Relaxed structures from a DFT study of Sc on W's site at the top of the slip by 1/2[1-11] on (110) in W (Im-3m)

They can include metastable forms and reference structures, such as a clean host or a free molecule. Learned potentials proposed many of the starting structures, and made any amorphous part.

A guest at one site (ScW119), relaxed in r2SCAN with the slip held:
120
Lattice="7.3183 -5.1748 0 1.8296 10.3497 0 0.4574 -1.2937 22.5901" pbc="T T T"
W 5.489 -3.882 1.026
W 1.829 -1.293 1.026
W 4.574 -1.294 1.026
W 7.318 -1.294 1.026
W 0.915 1.294 1.027
W 3.659 1.294 1.026
W 6.404 1.293 1.028
W 2.744 3.881 1.025
W 5.488 3.881 1.025
W 8.233 3.881 1.025
W 1.83 6.468 1.025
W 4.574 6.469 1.029
W 7.32 -5.174 3.269
W 3.66 -2.587 3.266
W 6.402 -2.587 3.267
W 2.745 -0.001 3.267
W 5.488 0 3.265
W 8.235 -0.002 3.269
W 1.828 2.587 3.269
W 4.571 2.588 3.269
W 7.318 2.588 3.265
W 3.66 5.174 3.266
W 6.406 5.174 3.269
W 2.742 7.764 3.269
W 5.488 -3.879 5.503
W 1.835 -1.296 5.502
W 4.574 -1.294 5.506
W 7.313 -1.292 5.502
W 0.915 1.294 5.502
W 3.659 1.292 5.503
W 6.403 1.296 5.5
W 2.74 3.878 5.51
W 5.489 3.881 5.507
W 8.237 3.884 5.51
W 1.829 6.468 5.502
W 4.574 6.467 5.501
W 7.314 -5.192 7.725
W 3.668 -2.591 7.726
W 5.48 0.004 7.725
W 8.226 0.009 7.733
W 1.834 2.605 7.725
W 4.575 2.588 7.736
W 7.316 2.582 7.735
W 3.662 5.181 7.734
W 6.403 5.173 7.735
W 2.752 7.754 7.733
W 6.411 -2.594 7.754
W 2.736 0.007 7.754
W 5.436 -3.89 10.022
W 1.859 -1.395 9.977
W 4.573 -1.293 9.969
W 7.289 -1.193 9.975
Sc 0.916 1.297 10.047
W 3.712 1.301 10.022
W 6.403 1.311 9.981
W 2.737 3.894 9.976
W 5.488 3.88 9.975
W 8.24 3.871 9.975
W 1.831 6.467 9.996
W 4.575 6.45 9.98
W 3.2 -1.269 12.41
W 5.949 -1.316 12.411
W 5.057 1.294 12.446
W 7.773 1.283 12.424
W 1.384 3.863 12.411
W 4.124 3.877 12.412
W 6.854 3.885 12.411
W 3.204 6.481 12.422
W 5.923 6.469 12.446
W 2.275 9.072 12.412
W 6.826 -3.88 12.469
W 2.32 1.291 12.468
W 5.025 -2.579 14.67
W 7.774 -2.584 14.677
W 1.374 -0.004 14.678
W 4.122 -0.008 14.67
W 6.87 -0.007 14.667
W 3.202 2.592 14.668
W 5.948 2.589 14.667
W 8.688 2.588 14.662
W 2.29 5.173 14.663
W 5.029 5.173 14.667
W 7.777 5.17 14.667
W 4.107 7.769 14.667
W 6.859 -3.879 16.901
W 3.202 -1.294 16.903
W 5.946 -1.294 16.903
W 2.289 1.292 16.901
W 5.033 1.294 16.898
W 7.777 1.293 16.898
W 1.376 3.881 16.902
W 4.117 3.881 16.901
W 6.861 3.881 16.901
W 3.2 6.469 16.898
W 5.945 6.468 16.898
W 2.284 9.057 16.902
W 5.031 -2.587 19.139
W 7.776 -2.588 19.138
W 1.372 0 19.138
W 4.116 0 19.139
W 6.861 0 19.137
W 3.203 2.588 19.139
W 5.947 2.587 19.138
W 8.691 2.586 19.138
W 2.287 5.175 19.138
W 5.031 5.176 19.138
W 7.775 5.175 19.139
W 4.116 7.761 19.137
W 6.861 -3.881 21.379
W 3.201 -1.293 21.379
W 5.946 -1.294 21.379
W 2.287 1.294 21.38
W 5.033 1.293 21.379
W 7.776 1.294 21.379
W 1.371 3.881 21.379
W 4.117 3.881 21.379
W 6.86 3.881 21.379
W 3.203 6.468 21.38
W 5.946 6.469 21.38
W 2.287 9.056 21.378

A guest at one site (ScW119), relaxed in r2SCAN with the slip held:
120
Lattice="7.3183 -5.1748 0 1.8296 10.3497 0 0.4574 -1.2937 22.5901" pbc="T T T"
W 5.488 -3.881 1.024
W 1.831 -1.294 1.023
W 4.574 -1.294 1.021
W 7.321 -1.295 1.027
W 0.915 1.293 1.025
W 3.657 1.296 1.027
W 6.403 1.293 1.023
W 2.745 3.882 1.023
W 5.491 3.88 1.027
W 8.233 3.882 1.025
W 1.827 6.471 1.027
W 4.574 6.468 1.021
W 7.318 -5.175 3.26
W 3.659 -2.587 3.266
W 6.399 -2.584 3.259
W 2.748 -0.004 3.26
W 5.491 0.001 3.265
W 8.233 0 3.269
W 1.828 2.585 3.274
W 4.574 2.587 3.269
W 7.319 2.591 3.274
W 3.658 5.174 3.264
W 6.4 5.178 3.26
W 2.748 7.758 3.259
W 5.492 -3.884 5.511
W 1.826 -1.291 5.512
W 4.573 -1.297 5.493
W 7.314 -1.287 5.504
W 0.93 1.314 5.471
W 3.667 1.291 5.504
W 6.398 1.285 5.506
W 2.75 3.89 5.506
W 5.48 3.883 5.503
W 8.219 3.861 5.472
W 1.833 6.462 5.504
W 4.575 6.472 5.493
Sc 7.318 -5.175 7.748
W 3.659 -2.588 7.745
W 6.387 -2.548 7.745
W 2.785 -0.002 7.743
W 5.485 -0.007 7.742
W 8.233 0 7.743
W 1.831 2.587 7.738
W 4.574 2.588 7.741
W 7.317 2.588 7.738
W 3.663 5.181 7.743
W 6.363 5.177 7.743
W 2.761 7.722 7.746
W 5.496 -3.882 9.982
W 1.823 -1.293 9.984
W 4.572 -1.299 10.006
W 7.32 -1.292 9.987
W 0.932 1.307 10.042
W 3.672 1.288 9.985
W 6.397 1.293 9.981
W 2.752 3.882 9.983
W 5.476 3.886 9.987
W 8.217 3.87 10.043
W 1.825 6.467 9.985
W 4.575 6.473 10.007
W 6.85 -3.889 12.444
W 3.201 -1.294 12.429
W 5.946 -1.292 12.429
W 2.285 1.299 12.431
W 5.032 1.291 12.42
W 7.779 1.294 12.417
W 1.368 3.881 12.418
W 4.117 3.884 12.421
W 6.863 3.874 12.434
W 3.203 6.468 12.428
W 5.949 6.47 12.429
W 2.296 9.064 12.445
W 5.03 -2.587 14.669
W 7.776 -2.587 14.669
W 1.374 -0.001 14.672
W 4.117 0 14.666
W 6.862 0 14.665
W 3.202 2.588 14.664
W 5.946 2.587 14.665
W 8.691 2.587 14.669
W 2.285 5.174 14.665
W 5.03 5.175 14.666
W 7.774 5.176 14.673
W 4.117 7.762 14.669
W 6.861 -3.881 16.901
W 3.202 -1.294 16.9
W 5.947 -1.293 16.899
W 2.288 1.294 16.901
W 5.032 1.294 16.898
W 7.775 1.293 16.9
W 1.373 3.881 16.899
W 4.117 3.881 16.899
W 6.859 3.88 16.9
W 3.201 6.468 16.899
W 5.945 6.469 16.901
W 2.287 9.056 16.901
W 5.032 -2.587 19.137
W 7.776 -2.586 19.137
W 1.372 0 19.137
W 4.118 0 19.137
W 6.861 0 19.135
W 3.202 2.587 19.136
W 5.945 2.588 19.138
W 8.689 2.587 19.137
W 2.287 5.174 19.137
W 5.031 5.174 19.137
W 7.776 5.175 19.137
W 4.116 7.762 19.137
W 6.861 -3.882 21.377
W 3.201 -1.293 21.377
W 5.946 -1.294 21.38
W 2.288 1.294 21.377
W 5.031 1.293 21.376
W 7.776 1.294 21.377
W 1.372 3.881 21.375
W 4.116 3.881 21.38
W 6.861 3.881 21.377
W 3.201 6.469 21.377
W 5.946 6.468 21.377
W 2.287 9.056 21.378

A guest at one site (ScW119), relaxed in r2SCAN with the slip held:
120
Lattice="7.3183 -5.1748 0 1.8296 10.3497 0 0.4574 -1.2937 22.5901" pbc="T T T"
W 5.484 -3.878 1.018
W 1.834 -1.296 1.018
W 4.574 -1.294 1.023
W 7.314 -1.291 1.018
W 0.915 1.294 1.018
W 3.663 1.291 1.018
W 6.405 1.295 1.023
W 2.743 3.878 1.032
W 5.489 3.881 1.027
W 8.235 3.884 1.032
W 1.829 6.468 1.028
W 4.573 6.467 1.023
W 7.303 -5.195 3.234
W 1.844 2.607 3.235
W 3.66 -2.584 3.256
W 6.408 -2.591 3.271
W 2.74 0.003 3.272
W 5.488 -0.003 3.256
W 8.23 0.006 3.268
W 4.581 2.586 3.268
W 7.311 2.579 3.27
W 3.666 5.183 3.27
W 6.396 5.176 3.268
W 2.748 7.756 3.268
W 5.446 -3.878 5.509
W 1.846 -1.331 5.511
W 4.574 -1.294 5.51
W 7.302 -1.257 5.512
Sc 0.915 1.295 5.514
W 3.701 1.29 5.509
W 6.399 1.287 5.509
W 2.745 3.88 5.509
W 5.489 3.881 5.51
W 8.233 3.882 5.509
W 1.829 6.468 5.509
W 4.578 6.475 5.509
W 6.408 -2.591 7.745
W 2.74 0.004 7.745
W 8.229 0.006 7.746
W 4.583 2.585 7.746
W 7.313 2.579 7.744
W 3.665 5.183 7.743
W 6.394 5.178 7.746
W 2.749 7.756 7.747
W 7.304 -5.192 7.785
W 3.659 -2.585 7.761
W 5.488 -0.002 7.761
W 1.844 2.604 7.785
W 5.483 -3.876 10.006
W 1.833 -1.293 9.999
W 4.575 -1.294 9.988
W 7.315 -1.295 9.999
W 0.914 1.294 10.005
W 3.666 1.288 10.006
W 6.407 1.293 9.994
W 2.742 3.879 9.97
W 5.488 3.881 9.978
W 8.235 3.884 9.969
W 1.83 6.469 9.985
W 4.571 6.468 9.994
W 6.862 -3.881 12.435
W 3.205 -1.291 12.43
W 5.943 -1.297 12.43
W 2.287 1.294 12.434
W 5.032 1.296 12.432
W 7.775 1.293 12.424
W 1.372 3.883 12.418
W 4.115 3.876 12.412
W 6.863 3.885 12.412
W 3.202 6.469 12.424
W 5.945 6.466 12.433
W 2.288 9.056 12.419
W 5.031 -2.587 14.669
W 7.776 -2.588 14.666
W 1.372 0 14.667
W 4.117 -0.001 14.668
W 6.863 -0.001 14.665
W 3.202 2.589 14.666
W 5.946 2.588 14.661
W 8.689 2.589 14.663
W 2.288 5.174 14.662
W 5.032 5.174 14.662
W 7.776 5.173 14.664
W 4.115 7.763 14.664
W 6.861 -3.881 16.898
W 3.201 -1.294 16.899
W 5.946 -1.293 16.898
W 2.287 1.294 16.898
W 5.033 1.294 16.897
W 7.776 1.294 16.895
W 1.372 3.882 16.898
W 4.117 3.881 16.895
W 6.86 3.881 16.897
W 3.202 6.467 16.897
W 5.945 6.468 16.897
W 2.287 9.056 16.897
W 5.032 -2.588 19.135
W 7.776 -2.587 19.135
W 1.372 0 19.136
W 4.116 0 19.135
W 6.861 0.001 19.137
W 3.202 2.588 19.134
W 5.946 2.587 19.133
W 8.69 2.587 19.134
W 2.287 5.175 19.133
W 5.031 5.175 19.137
W 7.776 5.174 19.134
W 4.115 7.762 19.135
W 6.86 -3.881 21.376
W 3.203 -1.294 21.375
W 5.946 -1.294 21.373
W 2.287 1.294 21.377
W 5.029 1.295 21.379
W 7.776 1.292 21.375
W 1.375 3.88 21.378
W 4.117 3.882 21.376
W 6.863 3.88 21.378
W 3.199 6.47 21.379
W 5.946 6.469 21.373
W 2.286 9.056 21.377

A guest at one site (ScW119), relaxed in r2SCAN with the slip held:
120
Lattice="7.3183 -5.1748 0 1.8296 10.3497 0 0.4574 -1.2937 22.5901" pbc="T T T"
W 5.492 -3.884 1.029
W 1.826 -1.291 1.03
W 4.573 -1.296 1.013
W 7.315 -1.287 1.025
W 0.929 1.314 0.992
W 3.666 1.293 1.024
W 6.397 1.286 1.027
W 2.751 3.889 1.027
W 5.482 3.882 1.024
W 8.219 3.862 0.992
W 1.832 6.462 1.025
W 4.575 6.471 1.013
Sc 7.318 -5.176 3.271
W 3.659 -2.587 3.271
W 6.387 -2.55 3.272
W 2.787 -0.003 3.27
W 5.484 -0.006 3.272
W 8.233 0 3.271
W 1.83 2.586 3.272
W 4.574 2.588 3.272
W 7.318 2.588 3.271
W 3.663 5.18 3.272
W 6.361 5.179 3.27
W 2.761 7.724 3.272
W 5.493 -3.885 5.509
W 1.825 -1.29 5.509
W 4.573 -1.296 5.526
W 7.315 -1.288 5.513
W 0.931 1.314 5.546
W 3.667 1.293 5.514
W 6.397 1.286 5.511
W 2.751 3.889 5.512
W 5.481 3.882 5.514
W 8.217 3.861 5.546
W 1.833 6.462 5.513
W 4.574 6.471 5.526
W 5.489 0.001 7.749
W 8.233 0 7.746
W 1.829 2.585 7.741
W 4.574 2.588 7.746
W 7.319 2.589 7.741
W 3.659 5.174 7.75
W 7.318 -5.175 7.755
W 3.659 -2.587 7.75
W 6.4 -2.584 7.757
W 2.749 -0.004 7.756
W 6.399 5.179 7.756
W 2.748 7.759 7.757
W 5.488 -3.882 9.99
W 1.83 -1.294 9.99
W 4.575 -1.294 9.995
W 7.32 -1.294 9.985
W 0.915 1.295 9.988
W 3.658 1.298 9.986
W 6.403 1.293 9.991
W 2.745 3.882 9.991
W 5.49 3.876 9.986
W 8.233 3.88 9.987
W 1.828 6.47 9.986
W 4.573 6.469 9.995
W 6.862 -3.881 12.423
W 3.201 -1.295 12.425
W 5.947 -1.293 12.422
W 2.288 1.292 12.424
W 5.031 1.292 12.423
W 7.775 1.294 12.425
W 1.373 3.879 12.423
W 4.116 3.883 12.423
W 6.86 3.883 12.423
W 3.201 6.468 12.423
W 5.947 6.47 12.425
W 2.287 9.056 12.423
W 5.032 -2.587 14.664
W 7.776 -2.587 14.664
W 1.372 0 14.663
W 4.118 0 14.663
W 6.861 0 14.661
W 3.202 2.587 14.662
W 5.945 2.588 14.664
W 8.69 2.588 14.663
W 2.287 5.175 14.663
W 5.031 5.175 14.663
W 7.776 5.175 14.663
W 4.116 7.762 14.664
W 6.861 -3.881 16.896
W 3.201 -1.293 16.896
W 5.946 -1.294 16.898
W 2.287 1.294 16.895
W 5.032 1.293 16.894
W 7.776 1.294 16.895
W 1.372 3.88 16.894
W 4.116 3.882 16.897
W 6.861 3.88 16.895
W 3.201 6.469 16.895
W 5.946 6.468 16.895
W 2.287 9.056 16.896
W 5.031 -2.587 19.13
W 7.778 -2.588 19.135
W 1.372 -0.001 19.135
W 4.114 0.002 19.135
W 6.861 0 19.133
W 3.202 2.588 19.133
W 5.948 2.586 19.135
W 8.691 2.587 19.134
W 2.285 5.177 19.136
W 5.031 5.175 19.13
W 7.775 5.175 19.132
W 4.118 7.762 19.132
W 6.857 -3.878 21.369
W 3.206 -1.297 21.369
W 5.947 -1.292 21.374
W 2.285 1.292 21.382
W 5.031 1.294 21.379
W 7.777 1.296 21.382
W 1.372 3.881 21.379
W 4.116 3.88 21.374
W 6.857 3.884 21.369
W 3.206 6.466 21.369
W 5.946 6.469 21.374
W 2.287 9.056 21.369

A guest at one site (ScW119), relaxed in r2SCAN with the slip held:
120
Lattice="7.3183 -5.1748 0 1.8296 10.3497 0 0.4574 -1.2937 22.5901" pbc="T T T"
W 5.446 -3.878 1.028
W 1.846 -1.332 1.028
W 4.574 -1.294 1.028
W 7.301 -1.256 1.028
Sc 0.915 1.295 1.028
W 3.702 1.29 1.027
W 6.399 1.287 1.028
W 2.745 3.881 1.028
W 5.488 3.881 1.028
W 8.233 3.882 1.028
W 1.829 6.468 1.028
W 4.579 6.475 1.028
W 7.303 -5.195 3.306
W 3.66 -2.585 3.286
W 6.407 -2.59 3.271
W 2.741 0.003 3.271
W 5.488 -0.002 3.286
W 8.23 0.006 3.274
W 1.845 2.607 3.306
W 4.581 2.586 3.274
W 7.312 2.579 3.272
W 3.665 5.183 3.272
W 6.396 5.176 3.274
W 2.748 7.756 3.274
W 5.484 -3.878 5.52
W 1.833 -1.296 5.521
W 4.574 -1.294 5.516
W 7.315 -1.291 5.521
W 0.914 1.294 5.521
W 3.663 1.291 5.52
W 6.404 1.296 5.516
W 2.742 3.879 5.507
W 5.489 3.881 5.511
W 8.235 3.883 5.507
W 1.83 6.468 5.511
W 4.573 6.467 5.516
W 7.318 -5.175 7.747
W 6.402 -2.587 7.75
W 2.745 0 7.749
W 8.235 -0.002 7.745
W 1.83 2.588 7.748
W 4.572 2.589 7.745
W 7.318 2.587 7.748
W 3.659 5.175 7.749
W 6.405 5.173 7.745
W 2.742 7.763 7.745
W 3.659 -2.587 7.751
W 5.489 0 7.751
W 5.489 -3.882 9.988
W 1.828 -1.294 9.988
W 4.574 -1.294 9.988
W 7.32 -1.292 9.988
W 0.914 1.293 9.987
W 3.66 1.295 9.988
W 6.403 1.296 9.983
W 2.745 3.88 9.989
W 5.49 3.882 9.99
W 8.232 3.88 9.989
W 1.829 6.469 9.99
W 4.574 6.467 9.984
W 6.861 -3.88 12.422
W 3.202 -1.294 12.422
W 5.946 -1.294 12.422
W 2.287 1.294 12.422
W 5.033 1.294 12.422
W 7.777 1.291 12.421
W 1.372 3.882 12.424
W 4.116 3.882 12.422
W 6.861 3.881 12.425
W 3.201 6.469 12.424
W 5.945 6.468 12.421
W 2.286 9.057 12.423
W 5.031 -2.588 14.661
W 7.776 -2.588 14.662
W 1.372 0 14.662
W 4.116 0.001 14.661
W 6.861 0 14.664
W 3.202 2.588 14.662
W 5.947 2.587 14.659
W 8.69 2.587 14.662
W 2.287 5.175 14.66
W 5.031 5.174 14.665
W 7.776 5.174 14.661
W 4.116 7.762 14.661
W 6.86 -3.881 16.893
W 3.203 -1.294 16.893
W 5.946 -1.294 16.891
W 2.287 1.293 16.895
W 5.029 1.295 16.896
W 7.775 1.293 16.893
W 1.374 3.879 16.897
W 4.117 3.881 16.893
W 6.863 3.88 16.897
W 3.2 6.47 16.897
W 5.946 6.469 16.891
W 2.287 9.056 16.895
W 5.032 -2.587 19.131
W 7.771 -2.585 19.126
W 1.372 0 19.126
W 4.121 -0.003 19.126
W 6.862 0.002 19.131
W 3.199 2.585 19.14
W 5.946 2.587 19.135
W 8.693 2.59 19.14
W 2.287 5.175 19.135
W 5.03 5.173 19.132
W 7.772 5.178 19.126
W 4.121 7.759 19.126
W 2.302 1.314 21.343
W 2.272 9.034 21.343
W 6.866 -3.884 21.38
W 3.198 -1.291 21.38
W 5.945 -1.296 21.364
W 5.039 1.293 21.376
W 7.769 1.285 21.378
W 1.369 3.888 21.376
W 4.123 3.89 21.378
W 6.853 3.882 21.376
W 3.205 6.462 21.376
W 5.947 6.471 21.364
